Relaxed structures from a DFT study of anatase TiO2 with 1 Y for Ti and 1 V for Ti in 8 formula units; lowest arrangement found, stress-free

They can include metastable forms, forms that only their symmetry keeps from distorting, and reference structures, such as a clean host or a free molecule. Many lattices were held, and may come from another functional. Learned potentials proposed many of the starting structures, and made any amorphous part.

A crystal, started in the anatase structure (Ti6VYO16), loosely relaxed in PBEsol with the lattice free:
{"group": "Cm", "cell": {"a": 7.57, "b": 7.548, "c": 9.999, "beta": 91.75}, "sites": [["O", "2a", 0.0015, 0, 0.7286], ["O", "2a", 0.0184, 0, 0.2757], ["O", "2a", 0.037, 0.5, 0.2852], ["O", "2a", 0.2094, 0.5, 0.5742], ["O", "2a", 0.2324, 0, 0.9594], ["O", "2a", 0.2658, 0.5, 0.9618], ["O", "2a", 0.2817, 0, 0.5808], ["O", "2a", 0.4969, 0, 0.7787], ["O", "4b", 0.2498, 0.2438, 0.8004], ["O", "4b", 0.2561, 0.2433, 0.1962], ["O", "4b", 0.4632, 0.237, 0.4322], ["O", "4b", 0.4991, 0.2358, 0.0405], ["Ti", "2a", 0.2756, 0.5, 0.7685], ["Ti", "2a", 0.4995, 0, 0.4774], ["Ti", "4b", 0.0054, 0.2473, 0.2387], ["Ti", "4b", 0.2422, 0.2481, 0.0011], ["V", "2a", 0.2828, 0, 0.7664], ["Y", "2a", 0.496, 0.5, 0.5069]]}

A crystal, started in the anatase structure (Ti6VYO16), relaxed in PBEsol with the lattice free:
{"group": "Cm", "cell": {"a": 7.376, "b": 7.647, "c": 10.252, "beta": 90.02}, "sites": [["O", "2a", 0.0008, 0.5, 0.7808], ["O", "2a", 0.0009, 0.5, 0.2628], ["O", "2a", 0.0011, 0, 0.7719], ["O", "2a", 0.0024, 0, 0.2105], ["O", "2a", 0.2014, 0.5, 0.0553], ["O", "2a", 0.23, 0, 0.4587], ["O", "2a", 0.2709, 0.5, 0.4589], ["O", "2a", 0.3023, 0, 0.0541], ["O", "4b", 0.0013, 0.2674, 0.5395], ["O", "4b", 0.0028, 0.266, 0.9262], ["O", "4b", 0.2514, 0.2501, 0.6921], ["O", "4b", 0.2519, 0.2502, 0.305], ["Ti", "2a", 0.2445, 0.5, 0.2711], ["Ti", "2a", 0.253, 0, 0.2725], ["Ti", "4b", 0.0015, 0.2446, 0.7349], ["Ti", "4b", 0.2516, 0.2506, 0.4944], ["V", "2a", 0.0017, 0.5, 0.966], ["Y", "2a", 0.0016, 0, 0.9988]]}

A crystal, started in the anatase structure (Ti6VYO16), relaxed in r2SCAN+rVV10 with the lattice free:
{"group": "Cm", "cell": {"a": 7.391, "b": 7.656, "c": 10.224, "beta": 90.01}, "sites": [["O", "2a", 0.0004, 0.5, 0.7803], ["O", "2a", 0.0008, 0.5, 0.2642], ["O", "2a", 0.0012, 0, 0.7706], ["O", "2a", 0.0026, 0, 0.2115], ["O", "2a", 0.2012, 0.5, 0.0554], ["O", "2a", 0.2288, 0, 0.4591], ["O", "2a", 0.2722, 0.5, 0.4593], ["O", "2a", 0.3026, 0, 0.0542], ["O", "4b", 0.0013, 0.2687, 0.5389], ["O", "4b", 0.0031, 0.2665, 0.9266], ["O", "4b", 0.2514, 0.2503, 0.6927], ["O", "4b", 0.2519, 0.2502, 0.3046], ["Ti", "2a", 0.2434, 0.5, 0.2706], ["Ti", "2a", 0.2527, 0, 0.2723], ["Ti", "4b", 0.0015, 0.2447, 0.7345], ["Ti", "4b", 0.2518, 0.2508, 0.4945], ["V", "2a", 0.0017, 0.5, 0.9661], ["Y", "2a", 0.0016, 0, 0.9989]]}

A crystal, started in the anatase structure (Ti6VYO16), relaxed in LDA with the lattice free:
{"group": "Cmm2", "cell": {"a": 7.336, "b": 7.578, "c": 10.13}, "sites": [["O", "2a", 0, 0, 0.2283], ["O", "2a", 0, 0, 0.7886], ["O", "2b", 0, 0.5, 0.2188], ["O", "2b", 0, 0.5, 0.7372], ["O", "4c", 0.25, 0.25, 0.3075], ["O", "4c", 0.25, 0.25, 0.6962], ["O", "4d", 0.2012, 0.5, 0.9436], ["O", "4d", 0.2289, 0, 0.5409], ["O", "4e", 0, 0.2668, 0.0727], ["O", "4e", 0, 0.2686, 0.461], ["Ti", "4c", 0.25, 0.25, 0.506], ["Ti", "4d", 0.2458, 0.5, 0.73], ["Ti", "4e", 0, 0.2451, 0.2659], ["V", "2b", 0, 0.5, 0.0323], ["Y", "2a", 0, 0, 0.0011]]}
